Relaxed structures: amorphous SiO2/HfO2 with an oxide layer of 75% W and 25% Cs

Each slab has the added oxide between SiO2 below and HfO2 above. Learned potentials melted, quenched and relaxed it. DFT then relaxed only its middle, for up to 12 steps.

A slab (Cs2Hf24O115Si24W6), relaxed in r2SCAN:
171
Lattice="10.5 0 0 0 10.5 0 0 0 31" pbc="T T F"
O 9.89 1.242 5.417
O 2.17 0.05 5.457
O 4.675 0.869 5.483
O 7.197 1.579 5.66
O 4.207 8.718 5.819
O 5.341 3.475 5.938
Si 0.76 0.581 6.11
Si 3.661 10.243 6.087
Si 5.706 1.906 6.202
O 4.379 6.017 6.197
O 2.787 3.875 6.299
Si 8.631 1.666 6.41
Si 4.265 4.461 6.652
Si 4.683 7.5 6.809
O 0.191 9.733 6.817
O 1.183 1.843 7.035
O 8.65 3.185 6.999
O 0.354 4.46 6.968
O 6.298 7.531 7.071
Si 1.56 3.396 7.247
O 8.454 5.859 7.374
Si 9.352 4.511 7.603
O 8.646 0.603 7.652
O 3.704 10.429 7.712
O 5.608 1.663 7.819
Si 7.62 7.162 7.958
O 8.622 8.437 7.955
Si 9.533 9.768 7.959
O 3.813 7.754 8.165
O 4.452 4.374 8.276
Si 4.726 0.668 8.743
O 2.054 3.38 8.792
O 9.582 4.357 9.199
Si 3.257 4.312 9.351
O 5.554 9.922 9.371
O 10.254 10.038 9.402
O 2.578 5.78 9.456
O 7.263 6.807 9.516
Si 3.447 7.133 9.629
O 3.853 1.367 9.879
O 4.813 6.691 10.341
O 8.931 2.292 10.4
O 4.064 3.86 10.649
Si 9.642 3.731 10.665
O 2.636 8.039 10.702
Si 6.314 6.945 10.825
Si 5.84 9.861 10.961
Si 0.243 10.176 10.95
O 1.744 0.349 11.102
O 7.027 0.419 11.113
Si 3.286 0.812 11.301
O 0.62 3.77 11.402
O 6.41 8.445 11.437
Si 8.298 1.291 11.506
O 0.29 8.699 11.558
O 4.441 10.213 11.744
O 9.584 0.386 11.846
O 8.779 4.401 11.874
O 0.952 6.296 11.861
Si 1.549 7.785 11.917
O 6.593 5.957 12.059
Si 3.882 3.567 12.211
O 3.439 2.019 12.365
Si 1.19 4.857 12.505
O 7.641 2.17 12.707
O 2.761 4.597 12.678
O 5.199 3.936 13.055
Si 8.434 3.511 13.204
Si 6.161 5.199 13.422
O 2.097 8.12 13.413
O 0.825 0.006 13.915
O 9.691 2.853 13.922
O 7.475 4.471 14.087
O 0.762 4.896 14.091
O 5.53 6.211 14.507
O 2.175 2.646 14.693
W 1.791 9.229 14.948
Cs 6.127 0.212 14.967
Hf 0.293 1.592 14.991
O 3.312 10.007 15.008
O 10.25 8.131 15.289
O 3.251 5.36 15.4
W 1.777 4.166 15.547
O 9.057 1.16 16.085
W 4.829 6.045 16.32
O 0.76 0.071 16.38
O 0.429 3.223 16.358
O 1.958 8.122 16.383
O 0.94 5.673 16.701
O 5.612 4.615 16.789
W 10.456 7.321 16.866
O 5.873 7.458 16.93
O 4.301 1.441 17.025
O 8.816 6.779 17.096
Cs 8.268 3.873 17.212
O 8.06 9.514 17.184
O 2.777 3.759 17.309
W 9.576 10.452 17.391
O 3.732 6.323 17.808
O 10.408 8.879 17.972
W 3.451 2.177 18.308
O 1.688 1.673 18.454
Hf 2.109 5.481 18.518
Hf 6.889 8.301 18.477
O 0.553 6.736 18.844
O 9.376 0.791 18.98
O 6.156 10.04 18.962
O 4.561 3.24 19.341
O 8.464 7.707 19.615
O 3.794 0.729 19.744
O 9.665 3.653 19.759
O 2.093 3.958 19.864
Hf 0.739 2.411 20.114
O 5.897 7.486 20.203
O 2.534 6.432 20.303
O 0.787 0.361 20.606
Hf 5.911 0.376 20.719
Hf 0.644 7.399 20.743
O 7.504 1.745 20.858
Hf 9.155 0.223 21.131
Hf 3.706 3.643 21.205
Hf 8.392 3.587 21.22
Hf 4.027 7.409 21.163
O 2.266 8.673 21.246
Hf 2.671 0.179 21.334
O 7.514 5.356 21.268
Hf 7.723 7.324 21.335
O 7.435 9.6 21.314
O 2.228 2.222 21.574
O 4.918 2.084 21.725
O 4.573 5.511 21.721
O 10.285 5.924 21.68
O 9.971 8.892 21.666
O 4.702 9.399 21.672
O 9.896 2.114 21.75
O 3.559 0.363 23.323
O 8.809 0.361 23.317
O 8.819 3.85 23.318
O 3.568 3.856 23.322
O 3.561 7.365 23.326
O 8.812 7.36 23.319
O 0.837 0.361 23.517
O 6.087 0.359 23.518
O 0.846 3.858 23.51
O 6.096 3.858 23.51
O 0.839 7.36 23.517
O 6.088 7.361 23.52
Hf 4.974 2.11 23.805
Hf 10.224 2.11 23.802
Hf 4.979 5.607 23.807
Hf 10.23 5.605 23.801
Hf 4.972 9.111 23.811
Hf 10.224 9.111 23.803
Hf 2.308 0.361 24.907
Hf 7.56 0.358 24.903
Hf 2.312 3.858 24.904
Hf 7.563 3.855 24.901
Hf 2.31 7.36 24.908
Hf 7.562 7.358 24.904
O 1.16 2.113 25.332
O 3.603 2.11 25.28
O 6.412 2.111 25.331
O 8.853 2.105 25.276
O 1.166 5.607 25.331
O 3.606 5.609 25.276
O 6.418 5.606 25.331
O 8.857 5.604 25.269
O 1.16 9.11 25.33
O 3.601 9.115 25.283
O 6.413 9.109 25.333
O 8.853 9.11 25.274

A slab (Cs2Hf24O115Si24W6), relaxed in r2SCAN:
171
Lattice="10.5 0 0 0 10.5 0 0 0 31" pbc="T T F"
O 2.688 8.373 5.339
O 8.114 7.74 5.436
O 5.634 8.903 5.379
O 8.917 5.226 5.671
O 0.233 7.231 5.661
O 9.83 2.774 5.884
O 2.514 5.866 6.009
Si 4.132 8.754 6.041
O 7.098 3.295 6.088
Si 9.237 6.753 6.099
O 1.936 1.716 6.159
Si 1.753 7.309 6.186
Si 7.04 8.724 6.183
O 4.581 2.198 6.349
O 4.945 4.82 6.33
Si 8.638 3.799 6.385
O 7.721 10.191 6.402
O 3.812 10.216 6.649
Si 0.407 1.832 6.711
O 10.269 0.332 6.755
Si 5.612 3.394 6.753
Si 3.354 1.25 6.86
Si 3.883 5.871 6.904
O 4.424 7.41 6.929
Si 8.854 0.055 7.515
O 9.16 6.843 7.722
O 6.888 8.104 7.705
O 1.863 7.658 7.806
O 8.757 3.938 8.011
O 0.353 2.418 8.249
O 3.043 1.366 8.429
O 8.46 1.379 8.365
O 5.71 3.415 8.357
O 3.432 5.638 8.459
Si 8.254 7.881 8.576
O 9.001 9.326 8.559
Si 9.342 2.672 8.843
Si 2.546 6.866 9.084
Si 5.657 3.603 9.934
Si 3.336 1.632 10.032
O 1.35 6.339 10.031
O 7.664 7.361 9.965
O 3.555 7.761 9.984
O 6.066 5.141 10.214
O 4.166 3.033 10.33
O 9.314 3.023 10.381
O 4.258 0.448 10.72
O 6.712 2.763 10.838
O 1.959 1.656 10.93
Si 6.82 6.387 10.948
Si 8.199 2.752 11.52
Si 3.964 7.461 11.533
Si 1.286 6.076 11.64
O 5.531 7.059 11.685
O 8.416 1.225 11.986
O 0.593 4.672 12.013
O 7.981 5.996 11.971
O 2.861 6.391 12.119
O 3.863 8.834 12.35
Si 4.262 10.38 12.256
O 0.136 6.955 12.423
Si 1.643 1.239 12.488
O 0.315 0.262 12.601
O 8.429 3.745 12.744
O 5.691 0.165 12.997
O 3.053 0.631 13.039
W 9.477 5.472 13.044
Si 9.303 0.597 13.173
O 1.408 2.46 13.527
Cs 5.074 3.463 13.634
O 8.269 9.953 13.744
Si 6.698 10.195 14.201
O 9.005 6.469 14.345
O 9.56 1.683 14.358
O 10.251 4.334 14.449
Si 0.22 2.813 14.572
O 6.026 8.924 14.938
O 6.822 0.986 15.266
O 0.702 2.64 16.143
O 4.254 4.055 16.22
O 7.058 6.758 16.232
W 5.997 8.02 16.683
O 4.484 6.827 16.839
O 7.544 9.482 16.843
W 7.729 0.735 16.923
O 9.489 0.748 17.085
Cs 9.945 7.21 17.078
O 4.459 9.531 17.105
O 8.452 3.037 17.171
W 4.401 5.096 17.585
W 10.124 2.805 17.662
O 2.455 0.779 18.349
O 6.769 1.146 18.344
O 0.221 4.346 18.347
O 5.912 4.628 18.399
O 6.321 8.062 18.443
O 2.257 8.435 18.479
W 3.401 9.803 18.533
O 2.96 4.799 18.568
O 10.312 1.91 19.208
O 4.829 10.01 19.831
O 0.032 6.502 20.121
O 5.114 2.832 20.238
Hf 1.386 4.827 20.199
O 10.461 9.768 20.217
O 7.671 2.87 20.311
O 5.209 6.335 20.268
O 7.736 6.3 20.271
O 2.141 2.86 20.372
O 2.501 6.502 20.385
O 7.512 9.843 20.384
Hf 1.206 1.014 20.478
Hf 6.422 1.19 20.493
Hf 6.336 4.572 20.525
Hf 6.51 7.965 20.5
O 2.461 9.859 20.46
Hf 1.183 8.121 20.658
O 10.238 4.393 21.442
Hf 3.727 2.875 21.746
Hf 9.143 6.302 21.699
Hf 9.051 9.836 21.733
O 10.213 1.224 21.825
Hf 8.978 2.864 21.832
Hf 3.878 6.372 21.819
O 5.038 8.218 21.909
Hf 3.893 9.893 21.881
O 5.011 1.063 21.984
O 4.979 4.576 22.041
O 10.228 8.081 22.079
O 2.455 1.112 22.242
O 7.693 1.115 22.221
O 7.741 4.617 22.246
O 2.461 4.665 22.151
O 7.754 8.041 22.195
O 2.483 8.137 22.298
O 3.614 2.869 23.904
O 8.865 2.861 23.906
O 3.62 6.361 23.904
O 8.869 6.364 23.903
O 3.619 9.859 23.906
O 8.868 9.861 23.905
O 1.089 2.862 24.101
O 6.339 2.863 24.1
O 1.095 6.364 24.095
O 6.344 6.364 24.103
O 1.093 9.863 24.101
O 6.343 9.862 24.097
Hf 2.205 1.113 24.39
Hf 7.457 1.113 24.39
Hf 2.208 4.614 24.388
Hf 7.456 4.613 24.389
Hf 2.212 8.114 24.389
Hf 7.461 8.113 24.39
Hf 4.869 2.863 25.487
Hf 10.119 2.861 25.489
Hf 4.873 6.362 25.489
Hf 10.126 6.362 25.485
Hf 4.876 9.861 25.488
Hf 10.123 9.86 25.489
O 0.769 1.111 25.917
O 3.579 1.118 25.858
O 6.019 1.111 25.913
O 8.828 1.113 25.862
O 0.77 4.613 25.911
O 3.576 4.616 25.864
O 6.018 4.611 25.914
O 8.829 4.616 25.86
O 0.776 8.111 25.912
O 3.584 8.112 25.863
O 6.026 8.114 25.915
O 8.835 8.114 25.863

A slab (Cs2Hf24O115Si24W6), relaxed in r2SCAN:
171
Lattice="10.5 0 0 0 10.5 0 0 0 31" pbc="T T F"
O 8.064 9.692 5.308
O 6.904 7.275 5.549
O 8.141 2.042 5.749
O 1.685 6.778 5.819
O 9.667 7.594 5.824
O 1.143 9.414 5.813
O 4.306 6.373 5.946
Si 8.178 8.204 6.013
O 1.596 1.596 6.127
O 2.412 4.269 6.187
Si 8.206 0.493 6.303
Si 0.683 7.931 6.347
O 10.346 3.455 6.502
Si 2.838 5.842 6.473
Si 5.647 7.048 6.602
Si 0.858 0.258 6.695
O 9.749 0.4 6.817
Si 1.409 3.101 6.76
Si 8.802 3.103 6.826
O 8.108 4.556 7.001
O 5.395 8.51 7.331
O 6.993 0.261 7.398
O 7.948 8.412 7.634
O 6.148 6.028 7.75
O 0.767 7.976 7.977
O 2.857 6.079 8.067
Si 6.639 9.309 8.066
O 8.52 2.298 8.223
O 1.36 10.481 8.218
O 1.627 2.932 8.347
Si 7.375 5.182 8.318
O 8.283 6.255 9.124
Si 0.899 9.18 9.068
O 6.852 3.969 9.252
Si 8.283 3.129 9.636
O 6.048 8.954 9.581
Si 2.744 5.868 9.657
Si 2.311 2.863 9.807
O 10.049 9.683 9.787
O 9.593 4.11 9.852
O 3.057 4.302 10.063
O 1.14 5.979 10.14
O 3.959 6.847 10.184
O 1.942 8.738 10.216
O 3.366 1.782 10.485
Si 5.297 7.789 10.534
Si 8.022 6.805 10.633
O 0.977 2.486 10.657
Si 10.385 5.171 10.859
O 6.421 6.633 10.892
O 8.271 8.336 10.939
O 8.024 2.4 11.035
Si 9.423 9.378 11.254
O 9.163 6.035 11.489
O 4.868 8.626 11.845
Si 1.72 8.937 11.821
O 8.703 0.125 11.902
Si 3.096 1.289 12.037
O 2.196 10.456 12.13
Si 0.818 2.897 12.217
O 0.552 4.481 12.177
O 0.146 8.817 12.165
Si 8.583 1.645 12.386
O 2.539 7.85 12.682
O 10.076 2.125 12.837
Cs 5.478 4.066 12.756
O 4.454 1.108 12.878
O 2.245 2.451 12.855
Si 4.073 8.138 13.195
O 7.63 1.895 13.627
O 4.818 6.892 13.86
O 7.307 8.014 13.954
O 3.916 9.402 14.205
Si 4.709 0.313 14.307
O 6.255 10.452 14.411
O 7.042 5.439 14.714
O 9.182 10.349 14.714
W 6.451 7.01 15.042
W 7.784 0.662 15.254
Cs 1.308 0.38 15.615
O 4.21 1.147 15.565
O 5.458 3.584 16.009
O 8.299 2.128 16.231
O 4.798 7.397 16.329
O 2.6 2.98 16.413
O 7.371 7.452 16.653
O 7.377 10.216 16.759
W 4.367 2.632 16.916
O 1.838 8.449 17.389
O 0.185 2.605 17.52
O 2.869 5.873 17.577
O 8.132 4.344 17.766
Hf 1.749 4.123 17.89
O 0.22 5.41 17.934
W 8.967 2.666 17.99
W 4.172 7.015 17.967
O 5.249 1.447 18.059
Hf 7.474 8.712 18.101
O 9.618 8.897 18.16
O 3.991 3.695 18.407
O 5.507 8.523 18.557
O 5.342 5.911 18.728
O 8.434 1.202 18.787
W 0.773 8.593 18.761
Hf 9.171 5.44 19.08
O 7.927 7.113 19.468
O 3.364 7.766 19.539
O 1.585 3.546 19.697
O 9.329 3.482 19.723
O 1.3 10.048 19.665
O 0.743 7.158 19.875
O 6.66 3.283 19.974
Hf 5.502 1.554 20.066
O 6.629 10.274 20.081
Hf 5.13 4.637 20.333
O 3.992 0.228 20.532
Hf 4.939 8.946 20.495
O 4.193 2.926 20.953
O 3.5 5.443 21.115
O 8.88 5.354 21.236
Hf 8.06 3.406 21.472
Hf 2.293 3.565 21.476
Hf 2.184 6.984 21.478
Hf 7.924 7.128 21.549
O 8.904 8.815 21.502
Hf 2.219 10.303 21.539
Hf 8.011 0.089 21.605
O 9.072 1.705 21.673
O 1.539 1.67 21.949
O 6.344 5.204 21.851
O 6.281 8.391 21.905
O 3.518 8.589 21.856
O 6.484 1.613 21.962
O 1.171 5.233 22.032
O 1.069 8.703 22.036
O 2.33 3.429 23.622
O 7.586 3.426 23.63
O 2.334 6.925 23.621
O 7.585 6.919 23.626
O 2.33 10.422 23.621
O 7.579 10.428 23.628
O 5.055 3.425 23.815
O 10.306 3.429 23.826
O 5.058 6.925 23.823
O 10.307 6.929 23.818
O 5.054 10.428 23.823
O 10.3 10.425 23.813
Hf 0.916 1.675 24.101
Hf 6.17 1.677 24.113
Hf 0.921 5.179 24.107
Hf 6.172 5.174 24.109
Hf 0.92 8.679 24.103
Hf 6.168 8.676 24.11
Hf 3.582 3.425 25.206
Hf 8.834 3.426 25.216
Hf 3.582 6.924 25.209
Hf 8.835 6.925 25.211
Hf 3.579 10.425 25.208
Hf 8.834 10.425 25.21
O 2.283 1.675 25.574
O 4.724 1.68 25.634
O 7.536 1.679 25.589
O 9.978 1.671 25.63
O 2.284 5.18 25.584
O 4.727 5.171 25.629
O 7.537 5.175 25.588
O 9.98 5.18 25.634
O 2.287 8.677 25.578
O 4.728 8.674 25.634
O 7.539 8.675 25.58
O 9.981 8.678 25.631

A slab (Cs2Hf24O115Si24W6), relaxed in r2SCAN:
171
Lattice="10.5 0 0 0 10.5 0 0 0 31" pbc="T T F"
O 3.106 8.949 5.388
O 0.48 10.253 5.417
O 5.95 8.423 5.539
O 4.925 0.256 5.869
O 8.492 9.428 5.976
O 8.967 1.576 6.117
Si 4.584 9.181 6.066
Si 1.683 9.349 6.111
O 7.892 6.78 6.214
Si 9.61 0.079 6.295
Si 7.364 8.308 6.383
O 0.907 7.991 6.504
O 6.48 2.259 6.632
O 8.209 4.13 6.808
O 10.202 5.732 6.927
Si 8.014 2.541 7.039
Si 5.309 1.259 7.073
Si 8.597 5.654 7.158
O 3.987 2.076 7.441
O 2.145 10.183 7.423
Si 0.682 6.831 7.583
O 4.511 8.769 7.66
O 10.131 0.107 7.853
O 2.105 6.207 7.954
O 7.072 8.589 7.967
O 5.833 0.377 8.335
Si 1.116 0.447 8.416
O 1.533 2.036 8.401
O 8.243 2.182 8.611
Si 3.064 2.583 8.639
Si 5.747 9.278 8.605
O 3.358 4.165 8.707
O 8.265 6.064 8.708
O 0.012 7.313 8.987
Si 2.675 5.5 9.274
Si 9.151 6.888 9.82
O 1.185 0.235 10.007
Si 7.874 1.569 10.04
O 3.71 1.892 9.974
O 8.188 10.468 9.983
O 5.519 8.832 10.124
O 1.41 4.946 10.161
O 3.621 6.346 10.255
O 6.342 1.835 10.451
O 2.25 8.514 10.487
O 8.227 8.013 10.578
Si 4.862 1.631 11.063
O 9.696 5.98 11.068
Si 8.754 9.484 11.14
Si 1.258 9.604 11.123
O 8.82 2.219 11.194
O 10.29 9.01 11.265
Si 2.909 7.317 11.35
Si 0.668 5.446 11.505
O 4.662 0.149 11.715
Si 5.131 9.103 11.672
O 1.691 6.571 12.131
O 4.024 8.045 12.235
O 2.403 2.601 12.324
O 4.864 2.716 12.275
O 8.617 10.463 12.471
O 0.37 4.312 12.609
O 6.366 8.729 12.644
O 1.707 10.014 12.633
Si 8.924 1.577 12.703
O 10.468 1.797 13.237
Si 1.081 2.966 13.189
Cs 7.506 5.515 13.321
O 3.959 5.014 13.453
W 3.733 3.331 13.643
O 7.948 2.361 13.701
O 6.494 0.218 14.23
Si 6.545 9.131 14.232
O 1.999 3.312 14.532
W 1.549 9.73 14.488
O 7.901 8.374 14.661
O 10.228 9.39 14.699
O 3.403 10.286 14.83
O 4.902 2.84 14.957
O 1.981 8.15 14.962
Hf 6.718 1.889 15.219
O 5.375 8.652 15.269
O 9.073 5.246 15.722
Si 9.024 8.909 15.748
O 1.22 0.596 15.753
W 4.441 9.947 16.38
Cs 2.627 5.769 16.591
O 9.513 7.656 16.614
O 8.433 10.115 16.597
O 7.819 2.3 16.713
O 5.888 0.451 16.761
O 3.329 0.789 17.137
W 9.136 5.897 17.343
W 1.51 0.679 17.64
O 3.897 8.774 17.586
O 0.568 9.69 17.87
O 0.659 2.145 18.048
O 0.003 4.893 18.01
O 7.578 5.38 17.95
Hf 7.773 0.887 18.118
O 3.874 3.418 18.157
O 6.334 1.817 19.204
O 9.406 7.188 19.174
O 8.835 2.314 19.319
O 2.273 0.321 19.393
O 2.526 5.356 19.449
O 8.926 10.26 19.468
O 5.397 9.946 19.594
Hf 0.048 3.605 19.716
O 1.841 8.062 19.676
W 3.66 3.891 19.801
O 5.44 4.753 19.773
Hf 10.445 8.79 19.784
Hf 3.644 9.152 19.857
Hf 7.202 3.608 19.986
O 1.979 3.004 20.11
O 8.896 4.669 20.063
O 4.122 2.356 20.893
O 7.166 7.372 20.922
O 3.983 7.52 20.94
Hf 5.664 0.867 21.007
Hf 8.915 0.989 21.134
Hf 8.884 6.386 21.085
Hf 1.952 6.456 21.1
Hf 1.929 1.276 21.201
Hf 5.579 6.276 21.207
O 0.061 2.221 21.275
O 0.491 4.999 21.355
O 0.066 7.554 21.421
O 0.32 10.244 21.426
O 7.274 2.294 21.465
O 3.63 10.315 21.546
O 3.675 5.028 21.63
O 7.281 10.27 21.649
O 7.144 4.932 21.664
O 1.994 0.892 23.231
O 5.495 0.892 23.234
O 8.995 0.893 23.234
O 1.996 6.144 23.24
O 5.495 6.14 23.237
O 8.999 6.144 23.237
O 1.999 3.617 23.429
O 5.497 3.613 23.431
O 8.998 3.617 23.434
O 1.998 8.865 23.432
O 5.498 8.863 23.429
O 8.997 8.865 23.431
Hf 0.248 4.732 23.722
Hf 3.748 4.731 23.719
Hf 7.248 4.729 23.719
Hf 0.246 9.98 23.715
Hf 3.749 9.978 23.714
Hf 7.249 9.98 23.718
Hf 1.998 2.142 24.817
Hf 5.497 2.141 24.82
Hf 8.998 2.142 24.82
Hf 1.996 7.394 24.825
Hf 5.497 7.393 24.821
Hf 8.997 7.393 24.821
O 0.247 0.847 25.187
O 3.747 0.846 25.185
O 7.248 0.846 25.191
O 0.25 3.287 25.244
O 3.747 3.288 25.245
O 7.246 3.287 25.246
O 0.246 6.098 25.195
O 3.749 6.097 25.193
O 7.248 6.097 25.19
O 0.247 8.541 25.244
O 3.748 8.539 25.245
O 7.246 8.538 25.245

A slab (Cs2Hf24O115Si24W6), relaxed in r2SCAN:
171
Lattice="10.5 0 0 0 10.5 0 0 0 31" pbc="T T F"
O 5.563 3.87 5.37
O 8.309 4.967 5.384
O 2.836 3.386 5.604
O 0.028 6.51 5.644
O 0.514 9.245 5.76
O 0.252 3.848 5.868
O 1.137 1.319 6.062
Si 7.028 4.199 6.072
Si 9.777 5.136 6.106
Si 4.324 3.213 6.246
O 6.629 0.207 6.265
O 9.182 0.542 6.284
O 7.637 2.713 6.28
Si 1.472 2.885 6.341
O 4.456 1.588 6.375
O 4.326 9.26 6.424
Si 0.607 7.782 6.474
Si 0.201 0.11 6.595
Si 5.103 0.162 6.816
Si 7.81 1.194 6.78
O 2.194 7.564 6.792
O 6.644 5.121 7.367
Si 3.623 8.075 7.363
O 4.559 6.758 7.576
O 4.365 4.037 7.669
O 9.522 5.233 7.693
O 10.154 7.907 7.797
O 1.792 2.909 7.932
Si 5.218 5.362 8.135
O 0.399 10.289 8.216
O 5.194 0.178 8.424
O 7.838 1.337 8.382
O 2.763 0.746 8.558
O 3.38 8.829 8.788
Si 10.381 8.952 9.029
Si 2.172 2.057 9.224
Si 3.863 10.283 9.195
Si 9.717 4.944 9.263
O 8.65 3.765 9.441
Si 8.006 2.306 9.653
O 5.364 5.499 9.735
O 0.746 4.63 9.854
O 8.967 9.268 9.893
O 9.314 6.252 10.146
O 0.732 8.157 10.18
O 6.53 2.486 10.302
O 3.203 2.716 10.348
O 1.137 1.618 10.444
O 9.044 1.66 10.7
O 4.054 10.438 10.729
O 3.13 5.414 11.073
Si 10.3 7.138 11.091
Si 1.604 4.934 11.243
Si 4.754 5.478 11.252
Si 8.332 9.095 11.426
Si 2.165 2.229 11.584
O 6.812 8.559 11.573
Si 6.168 2.738 11.87
O 0.773 6.16 11.947
O 5.421 4.173 12
O 5.056 6.806 12.131
O 9.377 8.003 12.099
O 1.592 3.612 12.212
Si 4.215 0.341 12.258
Si 8.756 1.483 12.269
O 8.313 10.434 12.333
O 5.318 1.489 12.439
O 2.786 1.118 12.597
O 7.618 2.602 12.643
Si 5.71 8.188 12.767
O 4.547 9.393 12.892
O 10.028 1.688 13.262
Cs 1.634 8.395 14.098
O 6.283 8.033 14.246
Cs 7.799 5.223 14.763
O 9.494 9.938 14.829
O 4.511 4.863 14.876
W 10.262 0.968 15.021
O 6.156 2.712 14.982
O 1.457 0.732 15.186
O 5.361 0.02 15.282
O 3.808 7.59 15.633
O 2.061 5.744 15.943
O 9.476 2.344 16.024
W 5.609 1.573 16.133
W 4.215 5.901 16.209
Hf 5.584 8.615 16.219
O 5.857 6.528 16.672
O 4.209 2.266 17.046
O 9.95 5.515 16.998
O 0.609 7.858 16.973
O 10.11 0.188 17.249
O 6.982 1.305 17.241
W 1.093 5.652 17.45
O 7.064 8.967 17.513
O 4.241 9.395 17.524
O 3.729 5.038 17.808
Hf 8.812 1.888 17.885
O 1.345 3.945 18.08
W 0.092 9.124 18.092
O 7.621 3.665 18.29
Hf 3.516 3.206 18.74
O 1.56 9.472 18.953
O 9.343 8.386 19.169
O 2.828 1.289 19.327
O 1.322 6.274 19.265
Hf 3.822 9.86 19.347
O 8.532 0.542 19.389
O 9.821 2.717 19.386
Hf 7.149 9.421 19.409
O 6.077 5.702 19.473
O 5.65 0.376 19.611
W 7.361 4.519 19.843
O 9.016 5.387 19.807
O 5.373 8.379 19.754
O 5.147 3.173 19.872
Hf 0.464 4.26 20.161
O 2.379 3.58 20.436
O 3.137 8.691 20.837
O 7.484 3.049 20.995
O 7.517 8.16 21.017
Hf 9.197 1.576 21.122
Hf 5.72 1.672 21.12
Hf 5.638 6.947 21.1
Hf 1.983 1.688 21.19
Hf 9.242 7.132 21.159
Hf 2.032 7.177 21.168
O 0.329 8.183 21.387
O 0.371 0.472 21.503
O 3.87 0.852 21.636
O 0.249 2.957 21.619
O 0.359 5.661 21.637
O 7.286 5.658 21.64
O 3.86 6.055 21.572
O 7.39 0.562 21.663
O 2.101 1.696 23.262
O 5.606 1.694 23.262
O 9.105 1.697 23.263
O 2.11 6.946 23.276
O 5.609 6.945 23.276
O 9.112 6.951 23.282
O 2.105 4.419 23.467
O 5.608 4.418 23.464
O 9.108 4.423 23.471
O 2.11 9.666 23.459
O 5.608 9.664 23.46
O 9.109 9.669 23.468
Hf 0.36 0.285 23.744
Hf 3.859 0.283 23.742
Hf 7.357 0.282 23.746
Hf 0.358 5.537 23.763
Hf 3.858 5.534 23.756
Hf 7.358 5.537 23.761
Hf 5.606 2.944 24.849
Hf 2.105 2.944 24.85
Hf 9.105 2.944 24.852
Hf 2.111 8.2 24.858
Hf 5.609 8.198 24.858
Hf 9.111 8.201 24.864
O 0.353 1.65 25.219
O 7.355 1.65 25.219
O 3.856 1.651 25.214
O 0.366 6.904 25.239
O 3.861 6.903 25.231
O 7.359 6.903 25.236
O 0.356 4.091 25.285
O 3.856 4.092 25.28
O 7.355 4.092 25.283
O 0.363 9.347 25.278
O 3.859 9.348 25.278
O 7.357 9.346 25.28
